Relaxed structures: amorphous SiO2/HfO2 with an oxide layer of 75% Zr and 25% Cs

Each slab has the added oxide between SiO2 below and HfO2 above. Learned potentials melted, quenched and relaxed it. DFT then relaxed only its middle, for up to 12 steps.

A slab (Cs2Hf24O109Si24Zr6), relaxed in r2SCAN:
165
Lattice="10.5 0 0 0 10.5 0 0 0 30" pbc="T T F"
O 0.84 8.941 5.422
O 9.098 7.178 5.665
O 5.346 7.885 5.741
O 3.725 9.862 5.685
O 8.989 4.465 5.927
O 6.382 10.398 5.876
O 1.665 0.791 5.989
O 8.192 1.866 6.082
O 4.191 5.452 6.118
O 6.791 5.821 6.142
Si 2.143 9.735 6.126
O 2.261 3.598 6.153
Si 9.937 8.491 6.201
Si 5.168 9.394 6.309
O 8.937 9.77 6.291
Si 8.383 5.905 6.411
Si 5.375 6.476 6.54
Si 7.77 0.373 6.59
Si 1.586 2.216 6.751
Si 9.028 3.075 6.779
Si 2.922 4.879 6.945
O 0.037 2.566 6.957
O 1.899 6.135 7.184
O 2.336 8.826 7.487
O 10.449 7.977 7.656
O 5.347 9.317 7.938
O 8.534 5.994 8.036
Si 1.474 7.513 7.964
O 2.355 1.893 8.138
O 5.153 6.781 8.137
O 7.542 0.557 8.185
O 8.458 3.424 8.277
O 3.437 4.273 8.376
Si 8.52 4.809 9.147
Si 5.214 8.133 9.052
Si 2.932 2.97 9.191
O 6.842 8.507 9.534
Si 7.676 9.979 9.53
O 1.654 7.255 9.556
O 9.931 4.931 9.861
O 9.318 9.887 9.879
O 1.726 3.686 10.11
O 7.252 4.954 10.118
O 4.065 8.382 10.082
O 3.581 2.004 10.335
O 1.501 0.182 10.499
O 7.05 0.07 10.924
Si 0.518 4.421 10.893
Si 0.035 10.041 10.974
O 5.177 6.297 11.229
Si 1.458 7.302 11.17
Si 2.639 1.055 11.313
Si 4.389 7.682 11.516
O 0.439 8.533 11.512
Si 6.552 5.348 11.551
O 1.005 5.798 11.645
O 10.29 3.4 11.94
O 2.864 7.468 12.038
O 10.066 0.639 12.116
O 5.405 8.689 12.224
O 3.61 0.202 12.257
O 7.636 6.359 12.251
Si 6.637 9.771 12.283
O 1.827 1.969 12.396
O 6.112 4.145 12.44
Si 0.233 2.022 12.704
O 7.851 8.878 12.923
Cs 3.444 4.491 13.144
O 6.022 0.449 13.219
Si 7.702 7.336 13.527
Si 4.433 0.428 13.665
O 10.419 2.2 14.278
O 4.101 1.84 14.395
O 6.337 7.243 14.424
O 8.93 6.832 14.492
Cs 7.234 2.8 14.588
O 4.185 9.661 14.624
O 7.114 9.813 15.497
Zr 5.495 8.549 15.639
O 1.316 6.381 15.742
Zr 9.936 6.312 16.108
Zr 0.417 2.375 16.226
O 2.031 3.77 16.199
Zr 3.617 2.239 16.349
O 1.915 1.19 16.492
O 4.156 7.271 16.7
Zr 2.86 5.618 16.828
O 4.911 0.849 16.924
O 4.485 4.199 16.864
O 9.923 4.243 16.864
O 9.668 8.066 17.03
Zr 8.156 9.619 17.066
O 9.576 0.904 17.156
O 6.56 8.172 17.447
O 1.236 5.958 18.544
O 3.658 2.457 18.618
O 6.946 10.35 18.593
O 0.773 2.52 18.708
O 3.728 5.833 18.71
O 9.158 6.086 18.666
Hf 5.038 7.517 18.692
O 6.308 2.566 18.783
O 6.283 5.792 18.781
O 4.222 9.4 18.846
Hf 5.078 0.767 18.871
Hf 10.351 4.393 18.895
O 1.23 9.427 18.877
Hf 10.462 0.591 19.017
Hf 4.998 4.143 18.967
O 9.214 9.458 19.03
Hf 10.292 7.762 19.148
O 8.761 4.067 20.07
O 8.919 1.058 20.242
Hf 7.671 5.968 20.202
Hf 2.389 2.446 20.262
Hf 2.455 5.943 20.342
Hf 2.676 9.426 20.286
Hf 7.644 9.525 20.328
O 3.588 0.765 20.443
Hf 7.52 2.47 20.363
O 3.623 7.604 20.44
O 3.573 4.149 20.515
O 6.336 7.866 20.475
O 8.831 7.667 20.584
O 1.01 4.296 20.681
O 1.076 7.6 20.749
O 6.314 0.714 20.81
O 1.096 0.787 20.753
O 6.301 4.246 20.788
O 2.201 2.483 22.414
O 7.45 2.494 22.406
O 2.203 5.989 22.413
O 7.453 5.98 22.406
O 2.199 9.485 22.414
O 7.448 9.482 22.405
O 4.924 2.488 22.601
O 10.176 2.488 22.6
O 4.926 5.986 22.599
O 10.179 5.988 22.605
O 4.922 9.488 22.601
O 10.173 9.488 22.6
Hf 0.793 0.737 22.896
Hf 6.039 0.737 22.889
Hf 0.796 4.237 22.896
Hf 6.047 4.237 22.891
Hf 0.795 7.738 22.898
Hf 6.042 7.737 22.888
Hf 3.461 2.485 23.996
Hf 8.708 2.486 23.99
Hf 3.463 5.985 23.994
Hf 8.708 5.984 23.992
Hf 3.458 9.485 23.997
Hf 8.706 9.485 23.989
O 2.167 0.736 24.368
O 4.609 0.737 24.421
O 7.416 0.738 24.354
O 9.856 0.736 24.418
O 2.172 4.238 24.366
O 4.614 4.236 24.419
O 7.419 4.239 24.367
O 9.861 4.235 24.42
O 2.17 7.738 24.37
O 4.612 7.735 24.417
O 7.417 7.734 24.358
O 9.858 7.738 24.421

A slab (Cs2Hf24O109Si24Zr6), relaxed in r2SCAN:
165
Lattice="10.5 0 0 0 10.5 0 0 0 29" pbc="T T F"
O 9.739 0.756 5.184
O 1.187 9.284 5.314
O 9.006 8.667 5.512
O 8.738 3.546 5.611
O 8.251 6.157 5.596
Si 10.173 9.781 5.77
O 3.973 8.956 5.913
O 6.047 0.08 6.029
O 2.245 6.961 5.971
Si 9.345 2.083 6.095
O 5.645 2.652 6.121
O 3.972 4.904 6.12
O 6.487 8.022 6.182
Si 2.411 8.58 6.186
Si 8.047 7.609 6.309
Si 8.325 4.835 6.533
O 3.032 2.526 6.639
Si 5.438 9.182 6.588
Si 6.451 1.424 6.833
O 0.265 2.458 6.761
Si 4.377 3.445 6.752
Si 2.793 5.747 6.899
O 8.058 1.578 6.955
Si 1.647 2.975 7.393
O 1.712 4.614 7.371
O 6.914 4.845 7.379
O 10.213 9.863 7.391
O 9.506 5.06 7.645
O 2.159 9.079 7.722
O 8.411 7.379 7.918
O 3.34 6.514 8.212
O 5.422 9.258 8.232
O 4.755 3.789 8.312
O 0.404 7.352 8.315
Si 0.667 8.96 8.335
O 5.941 1.275 8.366
Si 9.608 6.411 8.544
O 1.731 2.239 8.822
Si 6.05 4.673 8.76
Si 5.768 10.444 9.298
O 5.325 5.85 9.601
O 7.134 4.056 9.752
Si 3.658 5.97 9.757
O 0.345 9.406 9.8
O 2.841 4.558 9.94
O 9.434 6.14 10.104
O 7.199 10.25 10.127
Si 2.393 3.005 10.157
O 4.567 10.309 10.373
O 3.661 2.125 10.605
O 8.392 2.055 10.756
Si 7.644 3.434 11.127
O 3.466 6.867 11.086
O 1.918 0.231 11.242
Si 8.067 0.565 11.287
Si 3.504 0.662 11.298
Si 0.536 9.898 11.297
O 1.343 2.915 11.387
Cs 6.529 7.65 11.472
Si 9.7 5.629 11.616
O 9.523 10.441 11.665
O 8.631 4.464 11.873
O 0.71 5.247 11.949
O 6.416 3.131 12.121
O 0.809 8.653 12.284
O 7.045 0.637 12.574
O 9.385 6.863 12.617
Si 1.399 3.923 12.676
O 3.951 0.631 12.807
O 2.888 4.375 13.114
Zr 3.239 6.972 13.218
Si 6.61 2.052 13.347
Si 0.087 7.685 13.384
O 0.562 3.385 13.933
O 3.802 8.697 13.9
O 4.618 5.907 14.115
O 1.359 6.966 14.091
O 7.901 2.443 14.224
O 5.303 2.252 14.277
O 9.82 8.463 14.534
Zr 3.843 0.263 14.774
Zr 4.165 4.011 14.798
Cs 6.818 7.957 15.149
O 2.848 2.277 15.202
O 5.467 10.494 15.848
Zr 1.137 3.26 15.866
Zr 7.703 3.229 16.027
O 6.043 4.399 15.991
O 2.543 4.749 15.961
O 2.239 10.033 15.962
Hf 0.532 8.934 16.061
O 9.741 10.402 16.14
O 9.454 4.149 16.169
O 0.282 7.23 17.317
O 7.645 1.62 17.419
O 1.018 1.867 17.453
O 4.308 6.638 17.682
O 7.665 6.634 17.674
O 4.109 1.417 17.757
O 7.556 9.456 17.807
Hf 5.772 0.136 17.873
O 4.255 4.101 17.916
O 0.783 4.437 17.859
O 4.112 9.402 17.891
Hf 9.186 0.174 17.977
O 7.688 4.18 17.994
Zr 2.672 5.381 17.987
Hf 9.409 5.469 18.002
O 0.634 9.683 18.05
Hf 2.465 0.24 18.111
Hf 5.941 5.394 18.099
O 9.477 1.694 19.327
Hf 0.729 2.887 19.285
O 2.308 6.924 19.292
Hf 4.183 8.015 19.309
Hf 7.635 8.014 19.301
Hf 0.601 8.079 19.321
O 5.998 1.59 19.418
Hf 4.199 2.706 19.36
Hf 7.68 2.743 19.382
O 9.45 6.863 19.525
O 2.376 1.632 19.624
O 5.942 6.844 19.571
O 9.487 4.199 19.73
O 5.894 9.376 19.728
O 9.318 9.406 19.733
O 5.939 4.131 19.797
O 2.476 4.17 19.751
O 2.434 9.408 19.784
O 0.655 3.001 21.433
O 4.18 3.002 21.436
O 7.668 2.999 21.439
O 0.67 8.252 21.431
O 4.19 8.254 21.429
O 7.68 8.251 21.434
O 0.671 0.28 21.624
O 4.176 0.281 21.622
O 7.674 0.281 21.631
O 0.673 5.527 21.631
O 4.178 5.529 21.632
O 7.674 5.53 21.637
Hf 2.423 4.421 21.916
Hf 5.926 4.416 21.925
Hf 9.42 4.415 21.922
Hf 2.424 9.671 21.909
Hf 5.926 9.666 21.912
Hf 9.422 9.666 21.915
Hf 0.667 1.753 23.016
Hf 4.172 1.752 23.017
Hf 7.67 1.753 23.024
Hf 0.676 7.005 23.017
Hf 4.181 7.007 23.016
Hf 7.679 7.006 23.023
O 2.421 0.612 23.434
O 5.918 0.606 23.44
O 9.423 0.607 23.442
O 5.92 3.049 23.401
O 9.414 3.05 23.4
O 2.415 3.051 23.383
O 2.427 5.865 23.44
O 5.926 5.861 23.448
O 9.429 5.859 23.446
O 2.431 8.305 23.38
O 5.931 8.303 23.392
O 9.427 8.302 23.394

A slab (Cs2Hf24O109Si24Zr6), relaxed in r2SCAN:
165
Lattice="10.5 0 0 0 10.5 0 0 0 29" pbc="T T F"
O 8.508 2.124 5.196
O 2.84 7.321 5.246
O 8 7.351 5.207
O 0.157 7.94 5.164
O 0.565 1.267 5.351
O 5.884 2.443 5.436
O 5.411 6.386 5.411
O 2.162 9.77 5.36
O 3.276 1.653 5.567
O 7.429 4.682 5.564
O 9.048 9.944 5.562
Si 1.643 8.293 5.743
Si 9.534 1 5.829
Si 9.2 8.319 5.813
Si 7.337 3.072 5.87
Si 6.974 6.236 5.883
Si 1.981 0.748 5.976
Si 3.934 6.487 6.105
O 3.195 5.057 6.33
Si 4.66 1.943 6.385
O 4.979 0.571 7.201
O 1.437 8.235 7.34
O 9.583 1.3 7.433
O 9.196 7.953 7.416
O 7.467 2.858 7.478
O 4.41 3.12 7.475
O 7.012 6.582 7.484
O 4.149 7.168 7.547
O 1.915 0.639 7.621
Si 3.121 4.091 7.618
O 1.792 3.168 7.75
O 7.395 0.229 8.048
Si 8.22 1.629 8.236
Si 8.152 7.243 8.444
Si 5.835 0.018 8.454
Si 1.863 1.843 8.713
O 5.474 8.951 8.668
Si 1.472 8.329 8.92
O 3.127 4.963 8.962
Si 4.361 7.843 8.971
O 8.752 6.035 9.343
O 2.995 8.583 9.404
O 0.984 6.893 9.512
O 7.752 8.375 9.512
O 3.209 1.956 9.65
O 0.539 9.445 9.643
O 0.67 1.815 9.777
O 8.386 2.094 9.773
O 5.525 0.641 9.899
O 4.687 6.663 10.094
Si 3.673 5.402 10.401
Si 8.731 5.804 10.944
Si 3.618 2.513 11.137
O 4.255 4.035 11.086
Si 1.061 6.63 11.116
Si 7.798 8.607 11.113
Si 8.443 2.754 11.259
O 8.09 4.36 11.259
Si 0.257 9.426 11.258
Si 5.245 0.053 11.414
Si 0.785 1.833 11.401
O 2.468 5.879 11.392
O 10.256 5.761 11.528
O 9.167 9.372 11.509
O 6.587 9.555 11.585
O 7.909 7.039 11.68
O 0.976 8.084 11.834
O 0.87 0.284 11.908
O 2.159 2.552 11.911
O 9.962 2.612 11.871
O 4 9.65 11.863
O 4.648 1.567 11.961
O 7.451 2.057 12.283
Zr 3.276 10.023 13.78
O 5.781 0.013 13.943
Zr 7.375 1.211 14.129
O 1.576 9.234 14.246
O 8.954 10.495 14.251
Cs 5.215 5.075 14.395
O 1.362 5.985 14.626
Cs 8.97 5.261 14.72
O 3.995 8.549 14.951
O 3.697 0.654 15.391
O 7.106 2.775 15.381
Zr 1.809 7.705 15.505
O 3.328 3.372 15.618
O 0.277 3.264 15.948
Hf 5.447 9.811 15.858
Hf 1.797 4.539 15.996
O 7.077 8.36 16.011
Zr 8.933 9.555 15.965
O 7.235 0.373 16.144
O 10.287 7.974 16.105
O 3.24 6.42 16.453
Hf 3.478 1.925 17.033
O 9.461 0.536 17.291
Hf 6.94 2.114 17.308
O 5.192 0.743 17.357
O 1.718 0.821 17.418
O 1.007 5.732 17.527
Zr 0.162 2.216 17.694
O 5.249 3.209 17.733
O 1.875 8.415 17.742
O 5.158 8.782 17.71
O 2.02 3.361 17.839
O 8.655 3.122 17.855
Hf 6.988 7.645 17.974
O 8.746 8.747 18.02
O 8.447 6.184 18.052
Hf 3.682 7.373 18.133
O 5.581 6.222 18.236
Zr 10.387 7.355 18.24
O 7.128 0.78 19.057
O 3.535 0.789 19.248
Hf 1.841 10.167 19.17
Hf 5.065 4.529 19.28
Hf 8.825 4.609 19.277
Hf 1.688 4.742 19.326
Hf 5.235 10.238 19.283
Hf 8.962 10.326 19.279
O 3.331 5.939 19.394
O 0.143 0.86 19.5
O 0.017 3.45 19.612
O 10.45 5.993 19.733
O 6.821 8.665 19.728
O 0.087 8.818 19.716
O 3.545 8.793 19.747
O 6.966 3.889 19.77
O 3.445 3.521 19.86
O 1.742 4.709 21.408
O 5.239 4.716 21.406
O 8.74 4.71 21.403
O 1.742 9.957 21.407
O 5.24 9.965 21.404
O 8.737 9.961 21.404
O 1.739 2.18 21.6
O 5.239 2.188 21.598
O 8.74 2.183 21.6
O 1.739 7.43 21.601
O 5.239 7.438 21.605
O 8.74 7.433 21.595
Hf 3.489 3.3 21.889
Hf 6.99 3.301 21.887
Hf 10.491 3.297 21.889
Hf 3.488 8.549 21.891
Hf 10.49 8.546 21.887
Hf 6.99 8.551 21.887
Hf 1.739 0.711 22.991
Hf 5.239 0.715 22.988
Hf 8.738 0.712 22.989
Hf 1.739 5.96 22.993
Hf 5.239 5.964 22.992
Hf 8.739 5.963 22.987
O 3.489 1.86 23.415
O 6.988 1.862 23.413
O 10.489 1.858 23.419
O 3.49 4.668 23.364
O 6.99 4.669 23.361
O 10.489 4.667 23.361
O 3.487 7.11 23.419
O 6.992 7.111 23.414
O 10.487 7.109 23.416
O 3.491 9.918 23.364
O 6.99 9.919 23.362
O 10.488 9.917 23.358

A slab (Cs2Hf24O109Si24Zr6), relaxed in r2SCAN:
165
Lattice="10.5 0 0 0 10.5 0 0 0 30" pbc="T T F"
O 2.934 7.616 5.313
O 2.021 5.082 5.466
O 2.283 10.496 5.681
O 10.009 3.853 5.832
O 4.697 5.555 5.871
Si 3.159 6.142 5.997
O 1.854 2.555 6.086
O 7.084 4.106 6.087
Si 2.674 8.983 6.195
Si 1.091 3.98 6.265
O 6.705 0.15 6.445
O 9.384 10.019 6.642
Si 2.622 1.268 6.665
O 4.266 1.364 6.653
Si 8.585 3.684 6.678
Si 6.032 5.204 6.761
O 4.204 9.258 6.772
O 8.49 2.088 7.022
O 6.965 6.523 7.014
O 1.292 8.655 7.026
Si 5.177 0.056 7.052
Si 8.154 0.487 7.173
O 9.471 7.399 7.245
Si 10.236 8.835 7.438
O 2.877 6.383 7.584
O 1.141 4.42 7.831
O 8.774 4.814 7.859
Si 8.352 6.4 7.877
O 2.164 1.002 8.225
O 5.543 4.683 8.235
Si 2.068 5.465 8.647
O 5.476 10.496 8.615
O 8.065 0.122 8.751
O 3.806 2.608 8.941
O 10.206 9.215 9.018
Si 4.586 3.972 9.316
O 8.219 6.872 9.43
Si 2.438 1.953 9.535
O 3.306 4.933 9.604
O 1.208 6.448 9.589
Si 9.174 10.15 9.814
O 1.408 3.112 10.05
Si 5.069 9.88 10.068
O 3.465 9.544 10.245
O 9.813 0.991 10.417
O 5.733 8.419 10.389
O 5.476 3.36 10.568
Si 8.548 7.557 10.873
O 8.469 9.194 10.908
O 5.655 0.597 11.041
O 2.563 1.176 10.956
Si 0.992 6.59 11.197
O 7.792 2.354 11.307
O 5.17 5.776 11.32
Si 6.192 2.087 11.414
O 10.039 7.26 11.407
Si 2.419 10.123 11.418
Si 1.26 3.58 11.63
Si 5.787 7.249 11.552
Si 9.27 1.752 11.744
O 0.809 5.111 11.764
O 0.901 9.771 11.819
O 7.376 7.074 11.885
O 2.285 7.294 11.919
O 10.431 2.807 12.185
O 2.699 3.541 12.399
Zr 4.571 4.266 12.57
O 4.903 7.776 12.81
O 3.203 9.654 12.782
O 5.66 2.56 12.868
O 9.01 0.806 12.991
Si 3.302 8.034 12.993
Zr 10.169 9.728 13.593
O 5.111 4.973 14.28
O 9.906 7.872 14.277
O 2.99 7.559 14.471
Cs 8.069 3.338 14.851
Cs 4.435 0.616 15.02
O 0.784 10.406 14.967
O 8.405 9.816 15.176
O 7.041 7.274 15.41
Zr 5.384 6.272 15.782
O 1.013 5.75 15.936
Hf 8.859 7.817 15.937
Zr 2.078 7.511 16.28
Si 8.02 0.045 16.58
O 2.152 1.479 16.573
O 9.303 1.105 16.849
O 3.626 6.095 16.83
O 6.703 0.863 16.928
O 0.341 8.635 16.882
O 3.442 8.821 16.949
Hf 0.706 0.182 17.007
O 6.148 5.418 17.327
O 9.125 6.17 17.323
O 8.18 9.175 17.516
Hf 0.48 5.34 17.698
O 7.578 3.158 17.938
O 4.34 3.304 17.929
O 4.375 0.786 18.297
Hf 2.758 2.062 18.311
O 1.593 6.852 18.36
O 1.98 4.132 18.613
O 0.696 1.915 18.683
Hf 5.891 2.116 18.688
Zr 4.157 5.297 18.657
Hf 9.087 2.034 18.8
O 9.766 4.03 18.833
Zr 7.78 5.087 18.756
Hf 3.93 9.338 18.806
O 2.049 10.338 18.794
O 4.814 7.287 19.006
O 9.792 0.055 19.064
O 7.724 7.115 19.301
Hf 9.034 8.724 19.359
O 5.871 4.347 19.622
O 7.481 1.36 19.834
O 5.654 9.665 19.848
O 0.341 8.694 20.279
Hf 0.867 0.363 20.412
Hf 0.918 3.705 20.375
Hf 1.602 7.136 20.366
O 3.041 5.555 20.493
Hf 6.194 7.749 20.457
O 2.319 2.059 20.587
O 3.183 8.633 20.642
O 5.121 1.964 20.697
O 0.271 5.622 20.691
O 10.059 2.122 20.813
O 8.073 4.783 20.818
O 7.977 9.359 20.829
Hf 6.331 0.412 21.469
Hf 6.258 4.089 21.634
O 5.371 6.135 21.623
O 7.744 7.227 21.997
O 2.197 0.081 22.188
O 5.724 8.773 22.189
O 10.208 0.056 22.312
O 7.157 2.443 22.277
O 1.833 3.937 22.313
O 2.051 7.197 22.328
Hf 3.409 1.945 22.45
Hf 9.014 1.802 22.602
O 4.457 3.763 22.603
Hf 3.351 5.558 22.628
Hf 9.048 5.625 22.568
O 10.094 7.415 22.566
Hf 3.64 8.982 22.637
O 9.703 3.721 22.807
O 4.636 0.406 22.875
O 7.707 0.218 22.971
Hf 8.71 8.925 22.973
O 7.138 5.138 23.347
Hf 6.265 7.001 23.426
O 4.27 7.148 23.688
Hf 1.016 0.155 23.901
Hf 0.84 3.77 24.007
Hf 0.954 7.308 24.027
O 2.228 1.986 24.113
O 10.224 1.805 24.295
O 2.22 5.412 24.336
O 10.244 5.595 24.348
O 2.309 9.033 24.267
O 7.54 8.128 24.378
O 10.282 9.065 24.451

A slab (Cs2Hf24O109Si24Zr6), relaxed in r2SCAN:
165
Lattice="10.5 0 0 0 10.5 0 0 0 30" pbc="T T F"
O 0.076 7.246 5.406
O 2.615 6.814 5.582
O 7.717 6.801 5.936
O 3.907 4.44 5.987
O 1.752 9.341 6.048
O 5.443 2.107 6.073
O 6.523 4.466 6.124
O 3.986 0.092 6.233
O 5.176 6.732 6.225
Si 1.427 7.761 6.158
Si 9.23 7.217 6.335
Si 3.738 6.014 6.415
O 6.92 10.473 6.418
Si 5.208 3.607 6.55
O 9.103 8.836 6.521
Si 6.545 5.991 6.692
Si 5.449 0.635 6.752
Si 2.524 10.424 6.98
O 1.488 1.186 7.206
Si 8.323 10.082 7.189
O 9.348 0.839 7.391
O 10.342 3.313 7.42
O 9.539 5.99 7.38
O 1.266 7.563 7.775
Si 0.108 1.765 7.9
O 3.376 6.123 8
O 5.057 3.62 8.166
Si 10.142 4.735 8.2
O 6.45 5.825 8.342
O 5.37 0.556 8.372
O 2.964 9.984 8.499
O 7.96 9.428 8.616
O 1.083 5.178 8.811
Si 2.001 6.512 8.771
Si 5.653 4.68 9.23
Si 4.172 0.146 9.377
O 9.098 4.516 9.406
O 0.158 1.796 9.498
O 3.473 1.395 10.149
O 2.285 7.32 10.129
O 6.624 3.734 10.24
Si 7.996 9.257 10.197
O 4.509 5.172 10.288
O 4.649 9.559 10.472
O 6.928 8.041 10.56
O 9.968 6.545 10.808
Si 9.55 5.023 10.876
O 9.455 9.064 10.862
Si 10.443 2.406 10.974
O 7.101 10.374 11.02
O 8.833 2.295 11.323
O 0.25 3.991 11.263
Si 5.981 9.184 11.298
Si 7.542 3.354 11.539
Si 2.865 1.762 11.607
Si 3.851 4.824 11.747
O 1.204 1.729 11.769
Si 2.288 7.27 11.762
Si 9.893 7.819 11.82
O 3.411 3.272 11.901
O 8.325 4.778 11.909
O 2.448 5.646 11.983
O 0.922 7.969 12.316
O 3.443 7.96 12.61
O 3.361 0.726 12.707
O 6.702 2.912 12.834
O 5.769 8.764 12.823
O 4.831 5.352 12.926
O 8.882 7.531 13.023
Zr 5.056 7.159 13.777
Cs 1.49 3.794 14.193
Zr 4.035 10.116 14.207
O 5.857 0.206 14.45
Si 6.849 3.127 14.472
Zr 8.56 6.26 14.558
O 7.747 4.45 14.717
O -0.001 5.982 14.938
O 7.746 1.869 15.072
O 6.606 7.062 15.115
O 5.407 3.106 15.21
O 4.041 8.192 15.159
Si 6.911 0.573 15.614
O 3.396 0.706 15.659
O 7.858 9.831 16.002
Cs 0.367 0.768 16.052
O 8.879 7.244 16.34
O 1.602 8.64 16.418
Zr 0.433 7.1 16.582
Hf 4.312 2.233 16.697
O 2.441 3.095 16.79
O 6.019 0.985 16.918
O 2.235 6.17 16.927
Zr 7.144 8.147 16.921
Zr 3.384 8.024 17.227
O 5.322 8.887 17.431
O 4.538 3.983 17.922
Hf 2.471 4.522 18.09
O 10.408 6.7 18.546
O 4.207 1.302 18.613
O 0.431 4.164 18.647
O 7.218 6.636 18.598
O 4.124 6.435 18.666
O 7.681 9.206 18.66
O 0.013 1.457 18.781
O 7.495 4.052 18.79
Hf 5.811 0.026 18.878
O 7.504 1.179 19.007
O 3.142 8.859 18.996
O 0.339 9.275 19.046
Hf 5.747 5.112 19.1
Hf 9.207 5.093 19.16
Hf 9.268 10.465 19.392
O 2.519 3.688 19.957
Hf 0.554 2.603 20.226
Hf 3.929 7.651 20.322
Hf 0.251 7.788 20.277
Hf 7.36 7.876 20.334
O 5.626 8.95 20.255
Hf 3.892 2.27 20.391
Hf 7.448 2.607 20.384
O 5.575 3.652 20.455
O 9.262 3.712 20.588
O 9.082 6.412 20.734
O 5.662 1.12 20.796
O 5.695 6.41 20.792
O 2.078 6.85 20.762
O 9.039 8.958 20.798
O 9.176 1.247 20.932
O 2.147 1.318 20.868
O 0.395 2.409 22.493
O 3.885 2.409 22.492
O 7.391 2.404 22.49
O 0.398 7.656 22.474
O 3.881 7.657 22.475
O 7.391 7.651 22.472
O 0.393 5.127 22.685
O 3.893 5.128 22.686
O 7.393 5.122 22.676
O 0.396 10.381 22.675
O 3.891 10.381 22.676
O 7.393 10.377 22.669
Hf 2.143 1 22.973
Hf 5.643 0.994 22.968
Hf 9.144 0.994 22.968
Hf 2.143 6.244 22.964
Hf 5.643 6.238 22.959
Hf 9.143 6.238 22.959
Hf 0.393 3.657 24.08
Hf 3.893 3.658 24.079
Hf 7.393 3.655 24.076
Hf 0.395 8.904 24.06
Hf 3.891 8.906 24.061
Hf 7.393 8.903 24.055
O 5.643 2.359 24.445
O 9.143 2.357 24.448
O 2.141 7.612 24.439
O 5.641 7.61 24.426
O 9.144 7.607 24.427
O 2.142 2.362 24.455
O 2.143 4.806 24.498
O 5.646 4.804 24.498
O 9.139 4.802 24.497
O 5.645 10.05 24.487
O 9.142 10.047 24.485
O 2.143 10.054 24.492
